Relaxed crystal structures

Ca16BiAl23O52 (I-4), relaxed in r2SCAN:
{"group": "I-4", "cell": {"a": 12.472, "c": 17.577}, "sites": [["Ca", "8g", 0.0915, 0.2603, 0.4536], ["Ca", "8g", 0.0973, 0.7598, 0.2026], ["Ca", "8g", 0.0969, 0.7634, 0.6971], ["Ca", "8g", 0.1046, 0.2743, 0.9531], ["Bi", "2a", 0, 0, 0], ["Al", "2b", 0, 0, 0.5], ["Al", "2c", 0, 0.5, 0.25], ["Al", "2d", 0, 0.5, 0.75], ["Al", "4e", 0, 0, 0.2473], ["Al", "4f", 0, 0.5, 0.5053], ["Al", "8g", 0.1156, 0.3653, 0.6294], ["Al", "8g", 0.1182, 0.8706, 0.3745], ["Al", "8g", 0.1197, 0.3697, 0.1243], ["Al", "8g", 0.1245, 0.8585, 0.8687], ["O", "8g", 0.0072, 0.3847, 0.6917], ["O", "8g", 0.0093, 0.8575, 0.9261], ["O", "8g", 0.0153, 0.8857, 0.4419], ["O", "8g", 0.0157, 0.3854, 0.1912], ["O", "8g", 0.0383, 0.1131, 0.7011], ["O", "8g", 0.0382, 0.1161, 0.1987], ["O", "8g", 0.0388, 0.6131, 0.9435], ["O", "8g", 0.0421, 0.6123, 0.4537], ["O", "8g", 0.1029, 0.2416, 0.5818], ["O", "8g", 0.1043, 0.7433, 0.3323], ["O", "8g", 0.1138, 0.2424, 0.0806], ["O", "8g", 0.131, 0.7362, 0.8202], ["O", "8g", 0.2436, 0.2501, 0.3774]]}

Ca15ZnAl24O52 (R3m), relaxed in r2SCAN:
{"group": "R3m", "cell": {"a": 12.422, "c": 30.197}, "sites": [["Ca", "3a", 0, 0, 0], ["Ca", "3a", 0, 0, 0.2489], ["Ca", "3a", 0, 0, 0.4982], ["Ca", "9b", 0.1019, 0.8981, 0.1457], ["Ca", "9b", 0.1019, 0.8981, 0.3959], ["Ca", "9b", 0.1022, 0.8978, 0.6493], ["Ca", "9b", 0.1016, 0.8984, 0.8971], ["Zn", "3a", 0, 0, 0.7504], ["Al", "18c", 0.0004, 0.2509, 0.2968], ["Al", "18c", 0.0008, 0.251, 0.5464], ["Al", "18c", 0.084, 0.4168, 0.7139], ["Al", "18c", 0.0881, 0.4209, 0.4629], ["O", "3a", 0, 0, 0.1719], ["O", "3a", 0, 0, 0.4212], ["O", "3a", 0, 0, 0.6831], ["O", "3a", 0, 0, 0.9232], ["O", "9b", 0.0841, 0.9159, 0.7842], ["O", "9b", 0.0899, 0.9101, 0.0384], ["O", "9b", 0.0904, 0.9096, 0.287], ["O", "9b", 0.0904, 0.9096, 0.5357], ["O", "9b", 0.181, 0.819, 0.4438], ["O", "9b", 0.1827, 0.8173, 0.1935], ["O", "9b", 0.1833, 0.8167, 0.9436], ["O", "9b", 0.1852, 0.8148, 0.6925], ["O", "18c", 0.0028, 0.273, 0.8535], ["O", "18c", 0.0026, 0.2767, 0.3539], ["O", "18c", 0.0036, 0.2747, 0.6039], ["O", "18c", 0.0608, 0.3911, 0.7708]]}

Ca15HgAl24O52 (R3m), relaxed in r2SCAN:
{"group": "R3m", "cell": {"a": 12.442, "c": 30.408}, "sites": [["Ca", "3a", 0, 0, 0], ["Ca", "3a", 0, 0, 0.2494], ["Ca", "3a", 0, 0, 0.4994], ["Ca", "9b", 0.1024, 0.8976, 0.1467], ["Ca", "9b", 0.1023, 0.8977, 0.3967], ["Ca", "9b", 0.1021, 0.8979, 0.8968], ["Ca", "9b", 0.1045, 0.8955, 0.6472], ["Hg", "3a", 0, 0, 0.743], ["Al", "18c", 0.0001, 0.25, 0.5474], ["Al", "18c", 0.0835, 0.4167, 0.7145], ["Al", "18c", 0.0835, 0.4167, 0.9642], ["Al", "18c", 0.0854, 0.4177, 0.4642], ["O", "3a", 0, 0, 0.1725], ["O", "3a", 0, 0, 0.4224], ["O", "3a", 0, 0, 0.6717], ["O", "3a", 0, 0, 0.9231], ["O", "9b", 0.088, 0.912, 0.7883], ["O", "9b", 0.0901, 0.9099, 0.0382], ["O", "9b", 0.0901, 0.9099, 0.2877], ["O", "9b", 0.0899, 0.9101, 0.5377], ["O", "9b", 0.1811, 0.8189, 0.445], ["O", "9b", 0.1832, 0.8168, 0.1942], ["O", "9b", 0.1832, 0.8168, 0.9443], ["O", "9b", 0.1843, 0.8157, 0.694], ["O", "18c", 0.0005, 0.2751, 0.1045], ["O", "18c", 0.0027, 0.2761, 0.6043], ["O", "18c", 0.0027, 0.2757, 0.8543], ["O", "18c", 0.0027, 0.2766, 0.3543]]}

SrCa15Al24O52 (R3m), relaxed in r2SCAN:
{"group": "R3m", "cell": {"a": 12.448, "c": 30.592}, "sites": [["Sr", "3a", 0, 0, 0], ["Ca", "3a", 0, 0, 0.2474], ["Ca", "3a", 0, 0, 0.4979], ["Ca", "3a", 0, 0, 0.7483], ["Ca", "9b", 0.2305, 0.7695, 0.2669], ["Ca", "9b", 0.2304, 0.7696, 0.5176], ["Ca", "9b", 0.2303, 0.7697, 0.7686], ["Ca", "9b", 0.2305, 0.7695, 0.0169], ["Al", "18c", 0.0005, 0.2498, 0.1995], ["Al", "18c", 0.0002, 0.2497, 0.4497], ["Al", "18c", 0.0001, 0.252, 0.9493], ["Al", "18c", 0.0832, 0.4163, 0.3665], ["O", "3a", 0, 0, 0.0807], ["O", "3a", 0, 0, 0.3244], ["O", "3a", 0, 0, 0.5748], ["O", "3a", 0, 0, 0.8252], ["O", "9b", 0.1491, 0.8509, 0.9696], ["O", "9b", 0.1498, 0.8502, 0.2196], ["O", "9b", 0.1501, 0.8499, 0.4696], ["O", "9b", 0.1509, 0.8491, 0.7191], ["O", "9b", 0.2404, 0.7596, 0.6248], ["O", "9b", 0.2434, 0.7566, 0.1265], ["O", "9b", 0.2431, 0.7569, 0.377], ["O", "9b", 0.2434, 0.7566, 0.8758], ["O", "18c", 0.0582, 0.389, 0.5596], ["O", "18c", 0.0587, 0.3897, 0.8099], ["O", "18c", 0.0602, 0.3904, 0.0599], ["O", "18c", 0.0606, 0.3885, 0.31]]}

Ca16Al23SbO52 (I-4), relaxed in r2SCAN:
{"group": "I-4", "cell": {"a": 12.475, "c": 17.587}, "sites": [["Ca", "8g", 0.0921, 0.2411, 0.2034], ["Ca", "8g", 0.0967, 0.7385, 0.4476], ["Ca", "8g", 0.0968, 0.7415, 0.9522], ["Ca", "8g", 0.1038, 0.2288, 0.7035], ["Al", "2a", 0, 0, 0], ["Al", "2b", 0, 0, 0.5], ["Al", "2c", 0, 0.5, 0.25], ["Al", "4e", 0, 0, 0.2546], ["Al", "4f", 0, 0.5, 0.502], ["Al", "8g", 0.1171, 0.1332, 0.3788], ["Al", "8g", 0.1192, 0.6291, 0.1246], ["Al", "8g", 0.1205, 0.1291, 0.8746], ["Al", "8g", 0.1247, 0.6388, 0.6195], ["Sb", "2d", 0, 0.5, 0.75], ["O", "8g", 0.0097, 0.1153, 0.442], ["O", "8g", 0.0116, 0.6379, 0.6795], ["O", "8g", 0.0167, 0.1144, 0.9416], ["O", "8g", 0.0168, 0.6145, 0.1924], ["O", "8g", 0.0364, 0.3843, 0.9483], ["O", "8g", 0.0363, 0.3866, 0.4499], ["O", "8g", 0.0367, 0.8866, 0.6936], ["O", "8g", 0.0397, 0.8872, 0.2026], ["O", "8g", 0.1047, 0.257, 0.3316], ["O", "8g", 0.1048, 0.7558, 0.0818], ["O", "8g", 0.1134, 0.2561, 0.8309], ["O", "8g", 0.1278, 0.7616, 0.5715], ["O", "8g", 0.2446, 0.25, 0.1272]]}

Ca16GaAl23O52 (I-4), relaxed in r2SCAN:
{"group": "I-4", "cell": {"a": 12.453, "c": 17.591}, "sites": [["Ca", "8g", 0.0952, 0.2517, 0.4522], ["Ca", "8g", 0.0961, 0.7516, 0.2017], ["Ca", "8g", 0.0961, 0.7522, 0.701], ["Ca", "8g", 0.098, 0.2543, 0.9525], ["Ga", "2a", 0, 0, 0], ["Al", "2b", 0, 0, 0.5], ["Al", "2c", 0, 0.5, 0.25], ["Al", "2d", 0, 0.5, 0.75], ["Al", "4e", 0, 0, 0.2496], ["Al", "4f", 0, 0.5, 0.5009], ["Al", "8g", 0.1241, 0.3744, 0.1251], ["Al", "8g", 0.1237, 0.3735, 0.6258], ["Al", "8g", 0.1239, 0.8741, 0.3749], ["Al", "8g", 0.1249, 0.8726, 0.8741], ["O", "8g", 0.0219, 0.3851, 0.6942], ["O", "8g", 0.0223, 0.8794, 0.9423], ["O", "8g", 0.0231, 0.3854, 0.1942], ["O", "8g", 0.0234, 0.8853, 0.4444], ["O", "8g", 0.027, 0.1144, 0.6957], ["O", "8g", 0.0268, 0.1148, 0.1953], ["O", "8g", 0.0271, 0.6145, 0.9445], ["O", "8g", 0.0277, 0.6144, 0.4463], ["O", "8g", 0.1092, 0.7489, 0.3302], ["O", "8g", 0.1097, 0.2487, 0.5804], ["O", "8g", 0.1107, 0.249, 0.0805], ["O", "8g", 0.1134, 0.748, 0.8284], ["O", "8g", 0.2488, 0.2499, 0.3754]]}

Ca15CdAl24O52 (R3m), relaxed in r2SCAN:
{"group": "R3m", "cell": {"a": 12.438, "c": 30.379}, "sites": [["Ca", "3a", 0, 0, 0], ["Ca", "3a", 0, 0, 0.2497], ["Ca", "3a", 0, 0, 0.4994], ["Ca", "9b", 0.1023, 0.8977, 0.1469], ["Ca", "9b", 0.1022, 0.8978, 0.3969], ["Ca", "9b", 0.1022, 0.8978, 0.8972], ["Ca", "9b", 0.1031, 0.8969, 0.648], ["Cd", "3a", 0, 0, 0.7477], ["Al", "18c", 0, 0.2502, 0.2977], ["Al", "18c", 0.0002, 0.2503, 0.5475], ["Al", "18c", 0.0836, 0.4168, 0.7145], ["Al", "18c", 0.085, 0.4177, 0.4642], ["O", "3a", 0, 0, 0.1727], ["O", "3a", 0, 0, 0.4224], ["O", "3a", 0, 0, 0.6749], ["O", "3a", 0, 0, 0.9231], ["O", "9b", 0.0884, 0.9116, 0.7871], ["O", "9b", 0.0901, 0.9099, 0.0381], ["O", "9b", 0.0902, 0.9098, 0.2877], ["O", "9b", 0.0901, 0.9099, 0.5374], ["O", "9b", 0.1817, 0.8183, 0.4448], ["O", "9b", 0.1831, 0.8169, 0.1945], ["O", "9b", 0.1833, 0.8167, 0.9444], ["O", "9b", 0.1841, 0.8159, 0.6941], ["O", "18c", 0.001, 0.2751, 0.1046], ["O", "18c", 0.0029, 0.2755, 0.8543], ["O", "18c", 0.0031, 0.2759, 0.6045], ["O", "18c", 0.0028, 0.2765, 0.3544]]}

Ca16ScAl23O52 (I-4), relaxed in r2SCAN:
{"group": "I-4", "cell": {"a": 12.468, "c": 17.59}, "sites": [["Ca", "8g", 0.0939, 0.256, 0.4531], ["Ca", "8g", 0.0959, 0.7554, 0.2018], ["Ca", "8g", 0.0967, 0.7576, 0.6988], ["Ca", "8g", 0.1, 0.2626, 0.9529], ["Sc", "2a", 0, 0, 0], ["Al", "2b", 0, 0, 0.5], ["Al", "2c", 0, 0.5, 0.25], ["Al", "2d", 0, 0.5, 0.75], ["Al", "4e", 0, 0, 0.2483], ["Al", "4f", 0, 0.5, 0.5029], ["Al", "8g", 0.1196, 0.3696, 0.6276], ["Al", "8g", 0.1208, 0.8723, 0.3746], ["Al", "8g", 0.1223, 0.3727, 0.1248], ["Al", "8g", 0.1246, 0.8656, 0.872], ["O", "8g", 0.0143, 0.3849, 0.6928], ["O", "8g", 0.0179, 0.8712, 0.9369], ["O", "8g", 0.0192, 0.8854, 0.4431], ["O", "8g", 0.0196, 0.3856, 0.1927], ["O", "8g", 0.0322, 0.1137, 0.6983], ["O", "8g", 0.0324, 0.1151, 0.1963], ["O", "8g", 0.0328, 0.614, 0.9441], ["O", "8g", 0.0339, 0.6136, 0.4497], ["O", "8g", 0.1064, 0.7464, 0.3309], ["O", "8g", 0.1068, 0.2452, 0.5813], ["O", "8g", 0.1127, 0.2466, 0.0808], ["O", "8g", 0.121, 0.7422, 0.8245], ["O", "8g", 0.2471, 0.2506, 0.3765]]}
